Relaxed surfaces of AlGaTe2 (R3m)

Miller indices refer to the conventional cell with roughly a = 4.1 Å, c = 25.5 Å. A slab's termination, or an adsorbate's site, needn't be the most stable one. Unless it was free, the lattice is the bulk crystal's, which may come from another functional.

A (0001) slab (2 Al, 2 Ga and 4 Te atoms), relaxed in r2SCAN+rVV10 with the first 4 atoms held:
8
Lattice="4.0743 0 0 -2.0372 3.5285 0 0 0 27.8252" pbc="T T F"
Ga 2.037 1.176 10.865
Te 0 0 12.134
Te 0 2.352 15.692
Al 0 0 16.949
Te 0 0 7.135
Al 2.037 1.176 8.391
Ga 0 0 19.422
Te 0 2.352 20.683

A (11-20) slab (7 Al, 7 Ga and 14 Te atoms), relaxed in r2SCAN+rVV10:
28
Lattice="7.057 0 0 2.3523 8.5615 0 0 0 26.483" pbc="T T F"
Te 4.793 7.316 6.93
Te 2.366 3.861 7.016
Al 0.471 0.015 7.83
Ga 7.478 2.498 7.817
Al 3.438 0.006 9.016
Ga 3.41 2.506 9.049
Te 5.734 3.861 9.191
Te 8.115 7.215 9.185
Al 6.954 0.007 11.195
Ga 6.954 2.503 11.201
Te 2.274 3.728 11.186
Te 4.64 7.38 11.173
Al 3.448 0.026 13.242
Ga 3.435 2.493 13.242
Te 5.791 3.774 13.242
Te 8.154 7.315 13.242
Al 6.954 0.007 15.288
Ga 6.954 2.503 15.282
Te 2.274 3.728 15.297
Te 4.64 7.38 15.31
Te 5.734 3.861 17.293
Te 8.115 7.215 17.298
Ga 3.41 2.506 17.434
Al 3.438 0.006 17.467
Al 0.471 0.015 18.653
Ga 7.478 2.498 18.666
Te 2.366 3.861 19.467
Te 4.793 7.316 19.553

A (0 1 -1 11) slab (14 Al, 14 Ga and 28 Te atoms), relaxed in r2SCAN+rVV10 with the first 20 atoms held:
56
Lattice="8.1487 0 0 2.0372 15.514 0 0 0 28.1689" pbc="T T F"
Al 2.037 4.557 11.424
Al 6.112 4.557 11.424
Ga 4.074 8.867 11.543
Ga 8.149 8.867 11.543
Te 4.074 15.454 12.972
Te 8.149 15.454 12.972
Te 2.037 8.586 13.25
Te 6.112 8.586 13.25
Al 4.074 1.615 13.371
Al 8.149 1.615 13.371
Ga 2.037 5.924 13.49
Ga 6.112 5.924 13.49
Te 2.037 12.512 14.919
Te 6.112 12.512 14.919
Te 4.074 5.644 15.197
Te 8.149 5.644 15.197
Al 4.074 14.186 15.318
Al 8.149 14.186 15.318
Ga 4.074 2.982 15.437
Ga 8.149 2.982 15.437
Te 4.361 8.828 7.032
Te 8.436 8.828 7.032
Ga 2.999 12.805 7.324
Ga 7.074 12.805 7.324
Al 2.35 10.397 7.688
Al 6.424 10.397 7.688
Te 5.065 14.052 8.544
Te 9.139 14.052 8.544
Te 2.134 5.874 9.063
Te 6.209 5.874 9.063
Al 4.185 7.553 9.43
Al 8.259 7.553 9.43
Ga 1.867 11.63 9.822
Ga 5.942 11.63 9.822
Te 4.078 2.889 10.993
Te 8.152 2.889 10.993
Te 3.952 11.576 11.514
Te 8.026 11.576 11.514
Te 2.037 2.706 17.128
Te 6.111 2.706 17.128
Te 4.075 9.541 17.189
Te 8.149 9.541 17.189
Al 2.038 11.22 17.252
Al 6.112 11.22 17.252
Ga 2.037 0.029 17.404
Ga 6.111 0.029 17.404
Te 2.037 15.299 19.112
Te 6.111 15.299 19.112
Ga 2.037 12.634 19.267
Ga 6.112 12.634 19.267
Al 4.074 9.48 19.938
Al 8.149 9.48 19.938
Te 2.037 8.12 20.704
Te 6.112 8.12 20.704
Te 4.075 11.998 20.864
Te 8.149 11.998 20.864

A (01-18) slab (7 Al, 7 Ga and 14 Te atoms), relaxed in r2SCAN+rVV10 with the first 12 atoms held:
28
Lattice="4.0743 0 0 0 12.7214 0 0 0 30.2383" pbc="T T F"
Ga 0 9.184 11.879
Te 0 3.191 12.283
Al 2.037 4.907 12.421
Te 2.037 9.168 13.61
Ga 2.037 6.574 14.254
Te 2.037 0.581 14.658
Al 0 2.297 14.796
Te 0 6.558 15.984
Ga 0 3.964 16.629
Te 0 10.692 17.033
Al 2.037 12.408 17.171
Te 2.037 3.948 18.359
Te 0 8.53 7.489
Ga 0 12.602 7.466
Al 2.037 10.245 7.901
Te 2.037 1.497 8.49
Ga 2.037 11.875 9.77
Te 2.037 5.835 9.895
Al 0 7.556 9.996
Te 0 11.845 11.451
Ga 2.037 1.348 19.026
Al 0 9.767 19.525
Te 2.037 8.099 19.731
Te 0 1.35 20.752
Ga 0 11.467 21.317
Al 2.037 8.456 22.448
Te 2.037 11.083 22.992
Te 0 7.231 23.426
